Relaxed structures from a DFT study of interstitial H near the interface of amorphous HfO2 on amorphous InGa3Zn2O8

They can include metastable forms and reference structures, such as a clean host or a free molecule. Learned potentials proposed many of the starting structures, and made any amorphous part.

A periodic cell (Ga30HHf40In10O160Zn20, charge +1), relaxed in r2SCAN:
261
Lattice="11 0 0 0 11 0 0 0 25.96" pbc="T T T"
O 6.331 8.353 0.005
Ga 0.871 4.832 0.219
O 0.942 1.247 0.25
O 4.379 10.981 0.678
O 4.543 5.733 0.751
O 0.562 7.935 0.774
Ga 1.877 9.171 0.785
Zn 4.792 1.901 1.002
O 10.265 5.781 0.956
O 3.554 8.41 0.958
In 9.622 2.52 1.074
O 7.681 9.943 1.352
Zn 7.279 0.841 1.727
O 1.852 5.476 1.71
O 7.196 5.863 1.722
Zn 7.1 7.946 1.801
In 9.764 9.828 1.846
O 0.98 10.348 1.938
Ga 1.421 1.292 2.108
O 6.266 2.616 2.136
Zn 5.736 4.567 2.111
Ga 4.566 9.778 2.121
O 3.179 2.025 2.182
O 0.538 2.98 2.304
Ga 0.52 6.739 2.28
O 9.077 7.779 2.341
O 9.358 0.89 2.439
In 3.514 6.74 2.518
O 8.897 3.741 2.615
Ga 8.904 5.625 2.555
Zn 2.671 3.829 2.689
O 5.27 8.084 2.908
O 5.787 0.065 3.019
O 1.735 7.926 3.037
O 4.264 4.873 3.398
O 3.327 10.187 3.427
O 10.614 5.781 3.58
Zn 4.054 1.01 3.722
Zn 7.561 2.838 3.672
Ga 0.158 4.022 3.839
Ga 1.493 9.697 3.758
O 10.303 9.668 3.993
O 1.192 0.764 4.055
O 8.175 6.084 4.301
In 10.1 0.814 4.504
O 1.895 4.172 4.526
In 9.107 7.957 4.511
Ga 6.779 10.673 4.493
Ga 5.543 7.924 4.741
O 7.168 8.916 4.717
O 8.032 1.016 4.932
O 3.36 6.829 4.867
O 10.246 2.959 5.029
O 6.59 3.58 5.102
Ga 3.43 5 5.178
O 3.703 1.973 5.281
Ga 7.21 5.205 5.555
O 1.619 9.292 5.585
O 5.864 6.434 5.712
O 5.888 0.246 5.988
In 1.911 1.276 6.027
Ga 2.755 7.994 6.122
Zn 5.072 2.908 6.194
O 4.573 8.688 6.299
O 9.765 7.907 6.47
O 10.838 0.342 6.551
Zn 0.036 9.329 6.708
Ga 7.473 1.123 6.785
Ga 10.445 3.413 6.8
O 4.059 4.519 6.853
Ga 4.742 10.375 7.105
O 1.064 2.683 7.315
O 7.934 5.201 7.273
O 10.533 5.16 7.29
O 3.03 0.007 7.38
Zn 5.651 7.218 7.423
O 6.322 2.332 7.58
O 9.095 2.32 7.566
Ga 9.12 6.625 7.627
O 2.032 7.447 7.72
O 8.333 10.759 7.774
Ga 9.947 0.632 8.214
O 7.406 7.656 8.212
Zn 0.924 5.893 8.286
O 5.785 10.403 8.6
In 7.696 3.616 8.682
O 0.39 9.845 8.666
Ga 4.197 4.664 8.793
Ga 7.449 9.425 8.847
O 4.543 6.658 8.887
Ga 2.205 10.346 8.901
Zn 1.766 2.668 9.029
O 3.771 2.862 9.147
Zn 5.473 1.531 9.178
O 10.205 6.913 9.213
Ga 2.851 7.398 9.454
O 6.008 4.627 9.587
O 2.369 5.469 9.598
O 3.47 9.184 9.567
O 1.954 0.785 9.971
O 9.922 1.021 10.045
Ga 10.718 8.708 10.02
O 7.184 2.049 10.083
O 8.942 9.346 10.123
In 6.327 6.645 10.192
O 8.866 4.17 10.443
O 6.425 8.835 10.477
O 1.342 7.854 10.598
Ga 9.56 5.881 10.68
Ga 4.867 9.888 10.68
O 4.849 0.709 10.781
O 1.135 3.15 10.768
Ga 8.313 0.929 11.009
Zn 0.501 0.463 11.156
In 3.326 2.005 11.205
O 8.152 6.87 11.181
Ga 1.848 4.817 11.416
Zn 7.221 3.47 11.55
O 3.548 4.037 11.677
O 10.98 5.335 11.686
Ga 7.951 8.812 11.683
O 5.076 6.699 11.864
O 0.084 9.62 11.85
In 10.272 3.146 12.011
O 7.692 10.684 12.209
O 4.51 9.377 12.393
O 8.354 2.103 12.499
Ga 4.738 5.075 12.517
Ga 1.142 8.059 12.491
O 10.99 1.303 12.837
O 2.109 6.34 12.815
O 2.825 0.958 12.932
O 6.237 4.132 12.974
Zn 5.69 8.068 13.192
O 1.295 3.745 13.336
O 10.589 7.427 13.399
O 7.591 8.253 13.377
Zn 10.363 10.411 13.464
Zn 3.457 10.233 13.639
O 9.709 4.204 13.799
Hf 0.244 5.538 13.863
Hf 7.416 0.812 14.079
Hf 1.578 1.969 14.098
O 2.109 8.633 14.059
O 4.287 5.25 14.361
Zn 8.924 7.477 14.523
O 5.733 2.028 14.696
Hf 3.176 6.934 14.7
O 8.911 10.675 14.735
Hf 5.715 4.019 15.035
O 4.915 7.951 14.969
O 0.504 10.761 15.055
O 8.481 2.142 15.329
O 6.115 10.62 15.27
O 1.655 5.684 15.358
O 3.057 2.476 15.495
O 3.288 10.597 15.535
O 7.304 5.072 15.584
O 10.062 5.965 15.606
O 0.442 2.152 15.779
Hf 9.109 4.107 15.783
Hf 9.941 0.844 16.102
Hf 4.601 0.997 16.102
O 7.942 7.889 16.145
Hf 1.563 9.461 16.15
Hf 6.161 8.865 16.414
O 2.702 7.676 16.6
O 10.991 8.111 16.704
O 5.401 3.94 17.027
O 10.946 4.112 17.033
Hf 0.676 6.207 17.067
Hf 1.832 2.99 17.153
O 5.468 7.184 17.549
O 10.102 10.381 17.505
O 5.942 1.204 17.612
O 8.426 4.264 17.705
Hf 9.128 8.49 17.726
Hf 6.836 5.626 17.791
O 9.51 1.821 17.889
O 3.487 1.866 17.89
O 4.933 9.709 17.934
O 7.482 9.694 17.897
O 2.131 10.095 17.905
O 2.176 4.828 18.011
Hf 3.683 8.076 18.426
O 1.037 1.8 18.591
O 8.236 6.841 18.667
Hf 5.272 2.844 18.792
Hf 10.039 3.638 18.872
O 10.749 5.756 18.899
O 1.651 7.507 18.98
Hf 6.38 10.922 19.199
Hf 10.037 0.402 19.258
Hf 2.651 0.502 19.314
O 6.057 4.777 19.414
O 10.134 8.434 19.532
O 3.832 6.463 19.687
O 6.902 2.097 19.797
Hf 1.772 5.615 19.915
O 4.613 0.926 19.996
O 3.234 9.409 20.1
O 8.323 10.796 20.119
O 8.84 4.52 20.242
O 0.75 10.793 20.192
O 0.714 3.894 20.316
O 4.171 3.438 20.421
Hf 9.46 6.492 20.421
O 9.811 2.077 20.473
Hf 0.966 8.764 20.489
O 6.108 9.715 20.926
O 2.355 1.596 21.152
Hf 4.738 5.314 21.164
Hf 7.63 3.238 21.274
O 0.408 6.796 21.262
O 8.03 7.664 21.299
Hf 0.538 2.283 21.49
O 2.648 5.579 21.748
Hf 8.046 9.604 21.787
Hf 4.338 9.024 21.865
O 10.206 9.472 21.897
Hf 4.223 1.988 21.966
O 6.635 4.88 21.975
O 5.283 7.165 22.049
O 2.267 8.443 22.168
O 9.144 5.69 22.446
O 6.235 2.12 22.506
O 4.246 10.942 22.52
O 4.236 3.945 22.894
Hf 7.246 6.643 22.927
O 8.677 2.835 22.979
O 0.433 3.492 23.078
Hf 1.632 6.753 23.071
O 0.464 0.897 23.259
O 7.235 8.664 23.516
O 8.628 10.765 23.478
Hf 10.577 10.149 23.682
Hf 9.645 4.404 23.9
O 0.281 8.202 23.936
O 3.196 1.673 24.036
O 4.256 8.931 24.055
Hf 7.134 2.18 24.394
O 3.133 6.366 24.392
O 0.324 5.771 24.524
O 5.827 5.92 24.478
Hf 1.323 2.288 24.573
Hf 4.064 10.873 24.567
O 6.099 0.288 24.653
O 8.511 6.449 24.711
Hf 4.183 4.475 24.768
O 8.102 3.845 25.193
Hf 7.514 9.925 25.171
O 1.968 10.22 25.187
O 5.447 2.979 25.389
Hf 10.185 7.34 25.379
Hf 4.665 7.424 25.359
O 10.72 3.431 25.532
O 2.358 3.872 25.453
O 9.588 9.39 25.514
H 1.547 0.059 25.631
Zn 7.217 5.431 25.832
O 8.211 1.214 25.882

A periodic cell (Ga30HHf40In10O160Zn20, charge +1), relaxed in r2SCAN:
261
Lattice="11 0 0 0 11 0 0 0 25.96" pbc="T T T"
O 6.35 8.369 0.043
O 1.01 1.214 0.209
Ga 1.875 9.172 0.638
Ga 0.833 4.455 0.681
O 4.541 5.72 0.75
O 4.51 10.995 0.677
O 0.631 7.862 0.754
Zn 4.551 2 0.959
In 9.285 2.555 0.958
O 10.323 5.677 0.982
O 3.551 8.411 0.953
O 7.714 9.998 1.434
Zn 6.806 0.754 1.53
O 7.212 5.863 1.715
Zn 7.135 7.955 1.823
In 9.807 9.859 1.811
O 1.908 5.487 1.856
O 1.042 10.278 1.899
Ga 1.115 1.305 2.141
O 6.133 2.616 2.104
Zn 5.719 4.601 2.08
Ga 4.523 9.743 2.119
O 3.04 1.966 2.194
O 0.643 3.222 2.243
O 10.031 1 2.264
Ga 0.527 6.749 2.295
O 9.126 7.76 2.307
In 3.499 6.753 2.526
O 8.796 3.688 2.614
Ga 8.896 5.581 2.577
Zn 2.784 3.758 2.86
O 5.277 8.062 2.89
O 5.714 0.043 3.053
O 1.698 7.884 3.143
O 4.318 4.899 3.451
O 3.336 10.109 3.476
Zn 7.412 2.804 3.633
O 10.588 5.795 3.597
Zn 3.941 0.964 3.704
Ga 1.498 9.676 3.725
Ga 0.263 4.111 3.903
O 10.253 9.706 3.97
O 1.205 0.777 4.054
O 8.153 6.082 4.293
In 10.116 0.837 4.486
In 9.1 7.961 4.478
Ga 6.782 10.645 4.464
O 1.963 4.244 4.636
Ga 5.497 7.898 4.737
O 7.147 8.888 4.699
O 8.038 1.024 4.812
O 3.447 6.917 4.878
O 10.33 2.977 5.001
O 6.587 3.561 5.136
Ga 3.522 5.093 5.229
O 3.69 1.941 5.282
Ga 7.209 5.196 5.558
O 1.612 9.352 5.585
O 5.863 6.423 5.732
O 5.937 0.259 5.972
In 1.905 1.242 6.047
Ga 2.768 8.072 6.123
Zn 5.046 2.888 6.204
O 4.597 8.72 6.323
O 9.772 7.909 6.437
O 10.831 0.352 6.534
Ga 7.498 1.159 6.735
Zn 0.021 9.341 6.698
Ga 10.468 3.422 6.786
O 4.091 4.526 6.885
Ga 4.779 10.41 7.1
O 1.051 2.649 7.34
O 7.953 5.207 7.269
O 10.557 5.169 7.266
O 3.059 0.014 7.397
Zn 5.667 7.247 7.43
O 9.09 2.333 7.513
O 6.329 2.333 7.574
Ga 9.13 6.64 7.609
O 2.058 7.464 7.706
O 8.346 10.78 7.735
Ga 9.952 0.653 8.197
O 7.427 7.676 8.198
Zn 0.941 5.912 8.265
O 5.808 10.426 8.602
In 7.699 3.625 8.672
O 0.41 9.86 8.652
Ga 4.216 4.675 8.815
Ga 7.466 9.448 8.828
O 4.561 6.671 8.895
Ga 2.225 10.354 8.914
Zn 1.784 2.679 9.038
Zn 5.496 1.527 9.176
O 3.786 2.869 9.153
O 10.22 6.927 9.19
Ga 2.866 7.41 9.449
O 6.024 4.637 9.605
O 2.379 5.483 9.59
O 3.488 9.193 9.582
O 1.973 0.794 9.984
O 9.934 1.043 10.026
Ga 10.729 8.726 10.005
O 7.201 2.062 10.074
O 8.953 9.371 10.103
In 6.341 6.66 10.196
O 8.877 4.181 10.429
O 6.438 8.845 10.467
O 1.349 7.87 10.586
Ga 9.574 5.891 10.658
Ga 4.885 9.897 10.693
O 4.872 0.718 10.787
O 1.139 3.166 10.77
Ga 8.326 0.941 10.998
Zn 0.508 0.483 11.153
In 3.352 2.017 11.206
O 8.175 6.889 11.164
Ga 1.854 4.835 11.412
Zn 7.23 3.484 11.548
O 3.555 4.056 11.665
O 10.986 5.354 11.678
Ga 7.964 8.826 11.668
O 0.085 9.634 11.834
O 5.097 6.712 11.873
In 10.281 3.156 12.005
O 7.702 10.696 12.195
O 4.534 9.396 12.407
O 8.366 2.112 12.489
Ga 4.749 5.086 12.514
Ga 1.147 8.075 12.481
O 0.011 1.315 12.843
O 2.11 6.356 12.805
O 2.85 0.982 12.939
O 6.227 4.116 12.978
Zn 5.706 8.08 13.205
O 1.3 3.769 13.336
O 10.597 7.452 13.398
O 7.606 8.266 13.361
Zn 10.36 10.417 13.452
Zn 3.464 10.246 13.645
O 9.707 4.218 13.781
Hf 0.236 5.557 13.853
O 2.119 8.646 14.048
Hf 7.414 0.818 14.07
Hf 1.604 2.001 14.094
O 4.272 5.259 14.35
Zn 8.931 7.51 14.525
O 5.736 2.022 14.7
Hf 3.172 6.944 14.694
O 8.899 10.678 14.724
Hf 5.675 4.01 15.041
O 4.913 7.957 14.973
O 0.471 10.72 15.055
O 8.494 2.147 15.312
O 1.642 5.703 15.348
O 6.113 10.62 15.279
O 3.083 2.514 15.497
O 3.272 10.617 15.539
O 7.265 5.072 15.575
O 10.043 5.977 15.593
O 0.485 2.106 15.787
Hf 9.076 4.127 15.758
Hf 9.939 0.838 16.092
Hf 4.604 0.997 16.11
O 7.933 7.907 16.14
Hf 1.554 9.454 16.147
Hf 6.148 8.867 16.429
O 2.697 7.678 16.598
O 10.98 8.107 16.711
O 5.386 3.921 17.035
O 10.928 4.1 17
Hf 0.658 6.201 17.06
Hf 1.829 2.982 17.16
O 5.452 7.174 17.55
O 10.067 10.376 17.5
O 5.932 1.189 17.631
O 8.406 4.258 17.682
Hf 9.113 8.482 17.733
Hf 6.809 5.613 17.797
O 3.471 1.85 17.893
O 9.497 1.812 17.877
O 4.914 9.7 17.947
O 7.461 9.678 17.929
O 2.1 10.1 17.902
O 2.153 4.825 18.007
Hf 3.664 8.066 18.43
O 1.016 1.806 18.608
O 8.213 6.829 18.663
Hf 5.258 2.828 18.808
Hf 10.017 3.631 18.845
O 10.724 5.749 18.881
O 1.631 7.502 18.983
Hf 10.013 0.394 19.25
Hf 6.368 10.912 19.23
Hf 2.635 0.487 19.316
O 6.033 4.764 19.419
O 10.11 8.428 19.541
O 3.811 6.456 19.692
O 6.888 2.085 19.813
Hf 1.747 5.614 19.915
O 4.595 0.914 20.005
O 3.214 9.408 20.095
O 8.319 10.782 20.145
O 8.807 4.508 20.207
O 0.72 10.792 20.197
O 0.68 3.894 20.306
O 4.146 3.428 20.428
Hf 9.438 6.473 20.414
O 9.768 2.075 20.465
Hf 0.945 8.756 20.505
O 6.106 9.716 20.969
O 2.329 1.593 21.139
Hf 4.707 5.303 21.174
Hf 7.627 3.24 21.278
O 0.379 6.781 21.262
O 8.025 7.651 21.303
Hf 0.508 2.266 21.451
O 2.621 5.56 21.746
Hf 8.064 9.586 21.813
Hf 4.319 9.005 21.864
O 10.228 9.435 21.931
Hf 4.181 1.982 21.972
O 6.595 4.852 21.982
O 5.282 7.149 22.044
O 2.253 8.415 22.157
O 9.082 5.626 22.418
O 6.184 2.108 22.487
O 4.163 10.925 22.517
O 4.188 3.951 22.915
Hf 7.239 6.613 22.92
O 8.604 2.836 23.021
O 0.4 3.481 23.045
Hf 1.6 6.72 23.086
O 0.454 0.899 23.246
O 7.284 8.621 23.547
O 8.661 10.738 23.504
Hf 10.623 10.124 23.712
Hf 9.637 4.415 23.933
O 3.183 1.697 24.019
O 0.338 8.206 23.99
O 4.317 8.905 24.036
Hf 7.025 2.15 24.363
O 0.227 5.75 24.383
O 3.133 6.372 24.4
Hf 1.31 2.329 24.495
O 5.83 5.909 24.488
O 6.093 0.243 24.573
Hf 3.996 10.841 24.553
O 8.537 6.349 24.718
Hf 4.105 4.5 24.788
O 2.035 10.224 25.115
Hf 7.533 9.913 25.172
O 8.106 3.751 25.312
O 5.381 2.972 25.373
Hf 10.245 7.245 25.385
Hf 4.693 7.428 25.363
O 2.312 3.847 25.545
O 9.602 9.353 25.538
O 10.696 3.323 25.553
H 1.455 0.346 25.847
Zn 7.204 5.397 25.832
O 8.041 1.137 25.911

A periodic cell (Ga30HHf40In10O160Zn20, charge +1), relaxed in r2SCAN:
261
Lattice="11 0 0 0 11 0 0 0 25.96" pbc="T T T"
O 6.269 8.367 0.017
Ga 0.905 4.844 0.122
H 0.413 0.373 0.343
Ga 1.833 9.364 0.567
O 4.355 -0.001 0.65
O 4.522 5.749 0.753
O 10.323 5.861 0.903
O 0.413 8.208 0.891
O 3.444 8.456 0.907
Zn 4.845 1.882 0.965
In 9.633 2.384 1.006
O 7.661 9.906 1.368
O 1.841 5.507 1.633
O 7.193 5.825 1.709
O 1.013 10.627 1.746
Zn 7.261 0.796 1.78
Zn 7.06 7.937 1.787
In 9.752 9.762 1.802
Zn 5.711 4.559 2.086
Ga 4.478 9.785 2.081
O 3.259 2.057 2.219
O 6.261 2.612 2.168
Ga 0.514 6.774 2.232
O 0.586 2.805 2.254
O 9.012 7.729 2.372
O 9.31 0.826 2.475
Ga 1.609 1.255 2.475
Ga 8.907 5.623 2.528
In 3.492 6.756 2.477
O 9.019 3.717 2.566
Zn 2.671 3.881 2.594
O 5.196 8.101 2.9
O 5.761 0.019 3.034
O 1.727 7.892 3.078
O 4.247 4.882 3.374
O 3.23 10.279 3.36
O 10.633 5.748 3.507
Zn 7.62 2.877 3.618
Ga 0.101 3.957 3.735
Zn 4.194 1.036 3.77
Ga 1.477 9.612 3.803
O 10.408 9.599 3.91
O 1.181 0.679 4.2
O 8.22 6.003 4.311
O 1.858 4.139 4.428
In 10.074 0.749 4.521
In 9.114 7.904 4.506
Ga 6.775 10.599 4.495
Ga 5.501 7.862 4.728
O 7.155 8.841 4.693
O 3.369 6.798 4.879
O 8.029 0.922 4.956
O 10.242 2.91 4.991
O 6.633 3.518 5.091
Ga 3.379 4.954 5.138
O 3.688 1.968 5.298
Ga 7.222 5.156 5.553
O 1.639 9.243 5.627
O 5.88 6.388 5.699
O 5.857 0.195 5.972
In 1.934 1.231 6.109
Zn 5.077 2.913 6.186
Ga 2.761 7.93 6.159
O 4.575 8.638 6.308
O 9.761 7.891 6.462
O 10.824 0.293 6.573
Ga 7.443 1.078 6.778
Ga 10.439 3.395 6.76
O 4.027 4.498 6.825
Zn 0.06 9.28 6.761
Ga 4.746 10.318 7.12
O 1.049 2.669 7.315
O 10.534 5.139 7.264
O 7.93 5.173 7.276
Zn 5.671 7.163 7.415
O 3.044 10.961 7.417
O 9.09 2.304 7.543
O 6.308 2.3 7.57
Ga 9.119 6.599 7.622
O 2.018 7.407 7.746
O 8.314 10.735 7.784
Ga 9.919 0.627 8.208
O 7.412 7.627 8.21
Zn 0.908 5.85 8.307
O 5.787 10.371 8.608
In 7.695 3.584 8.675
O 0.409 9.799 8.687
Ga 4.184 4.639 8.78
O 4.539 6.624 8.874
Ga 7.451 9.392 8.858
Ga 2.212 10.306 8.94
Zn 1.745 2.66 9.035
O 3.755 2.84 9.135
Zn 5.456 1.511 9.172
O 10.202 6.88 9.208
Ga 2.848 7.359 9.474
O 6.002 4.598 9.571
O 2.363 5.436 9.608
O 3.477 9.142 9.593
O 1.944 0.77 9.969
O 9.906 0.997 10.036
Ga 10.72 8.679 10.037
O 7.173 2.023 10.072
O 8.945 9.309 10.131
In 6.316 6.613 10.196
O 8.861 4.146 10.437
O 6.428 8.804 10.481
O 1.338 7.822 10.612
Ga 9.551 5.857 10.68
Ga 4.877 9.864 10.691
O 4.833 0.686 10.771
O 1.118 3.129 10.77
Ga 8.302 0.911 11.009
Zn 0.488 0.456 11.152
In 3.314 1.983 11.207
O 8.141 6.84 11.184
Ga 1.838 4.785 11.435
Zn 7.2 3.453 11.534
O 3.544 4.013 11.678
O 10.974 5.321 11.686
Ga 7.951 8.784 11.694
O 5.055 6.69 11.858
O 0.089 9.61 11.853
In 10.253 3.139 12.019
O 7.69 10.661 12.207
O 4.534 9.373 12.409
O 8.331 2.093 12.492
Ga 4.718 5.067 12.522
Ga 1.14 8.046 12.501
O 10.965 1.296 12.825
O 2.111 6.324 12.825
O 2.801 0.936 12.926
O 6.233 4.137 12.957
Zn 5.691 8.044 13.204
O 1.286 3.728 13.327
O 10.586 7.417 13.396
O 7.593 8.225 13.388
Zn 10.358 10.406 13.462
Zn 3.464 10.227 13.641
O 9.702 4.203 13.8
Hf 0.244 5.53 13.864
Hf 7.403 0.808 14.077
Hf 1.557 1.945 14.103
O 2.106 8.628 14.062
O 4.293 5.25 14.367
Zn 8.912 7.441 14.548
O 5.718 2.032 14.691
Hf 3.173 6.93 14.713
O 8.912 10.681 14.73
Hf 5.74 4.026 15.026
O 4.91 7.951 14.979
O 0.525 10.813 15.039
O 8.454 2.148 15.321
O 6.112 10.624 15.262
O 1.653 5.674 15.362
O 3.025 2.455 15.494
O 3.294 10.59 15.532
O 7.327 5.083 15.563
O 10.061 5.972 15.6
O 0.396 2.211 15.763
Hf 9.122 4.1 15.791
Hf 9.931 0.867 16.09
Hf 4.598 1.002 16.107
Hf 1.555 9.48 16.141
O 7.931 7.881 16.174
Hf 6.156 8.883 16.425
O 2.675 7.682 16.605
O 10.975 8.134 16.697
O 5.408 3.969 17.01
O 10.951 4.15 17.044
Hf 1.824 3.023 17.148
Hf 0.675 6.235 17.064
O 10.11 10.408 17.49
O 5.952 1.23 17.602
O 5.457 7.218 17.555
O 8.427 4.305 17.701
Hf 9.126 8.516 17.741
Hf 6.842 5.671 17.777
O 3.493 1.897 17.884
O 9.506 1.86 17.864
O 4.929 9.749 17.919
O 7.488 9.727 17.896
O 2.132 10.115 17.887
O 2.175 4.863 18.016
Hf 3.666 8.122 18.428
O 1.033 1.838 18.581
O 8.227 6.878 18.69
Hf 5.287 2.874 18.778
Hf 10.037 3.683 18.872
O 10.742 5.812 18.893
O 1.641 7.567 19.007
Hf 10.038 0.442 19.235
Hf 6.404 10.96 19.214
Hf 2.684 0.518 19.296
O 6.058 4.82 19.392
O 10.117 8.488 19.557
O 3.829 6.51 19.683
O 6.924 2.134 19.78
Hf 1.772 5.672 19.913
O 4.643 0.953 19.979
O 3.252 9.466 20.088
O 8.348 10.833 20.136
O 8.835 4.56 20.238
O 0.748 10.843 20.177
O 0.706 3.959 20.314
O 9.817 2.122 20.439
O 4.198 3.469 20.411
Hf 9.455 6.523 20.434
Hf 0.94 8.823 20.525
O 6.138 9.753 20.933
O 2.395 1.64 21.07
Hf 4.748 5.346 21.147
Hf 7.64 3.267 21.271
O 0.392 6.833 21.284
O 8.062 7.706 21.336
Hf 0.574 2.287 21.416
O 2.654 5.616 21.742
Hf 4.369 9.059 21.844
Hf 8.107 9.657 21.83
Hf 4.224 2.02 21.956
O 6.641 4.91 21.963
O 5.3 7.189 22.035
O 10.239 9.506 21.985
O 2.282 8.47 22.141
O 6.233 2.147 22.48
O 9.134 5.687 22.46
O 4.215 10.97 22.494
O 4.245 3.981 22.878
Hf 7.236 6.677 22.93
O 0.515 0.894 23.043
O 8.688 2.832 22.964
O 0.469 3.435 23.088
Hf 1.639 6.802 23.055
O 7.222 8.706 23.517
O 8.634 10.832 23.521
Hf 10.632 10.241 23.793
Hf 9.645 4.396 23.89
O 3.153 1.733 23.964
O 0.367 8.274 24.022
O 4.262 8.932 24.017
Hf 7.108 2.169 24.373
O 3.089 6.335 24.416
Hf 1.219 2.168 24.501
O 0.316 5.79 24.468
O 5.8 5.939 24.472
Hf 3.943 10.887 24.524
O 6.046 0.311 24.618
O 8.501 6.503 24.72
Hf 4.135 4.458 24.752
O 1.961 10.38 25.013
O 8.102 3.855 25.161
Hf 7.455 9.955 25.169
Hf 4.627 7.44 25.335
O 5.442 3.004 25.383
Hf 10.185 7.368 25.368
O 10.749 3.443 25.54
O 2.334 3.753 25.459
O 9.503 9.364 25.496
O 10.933 0.935 25.664
Zn 7.198 5.435 25.8
O 8.071 1.22 25.935
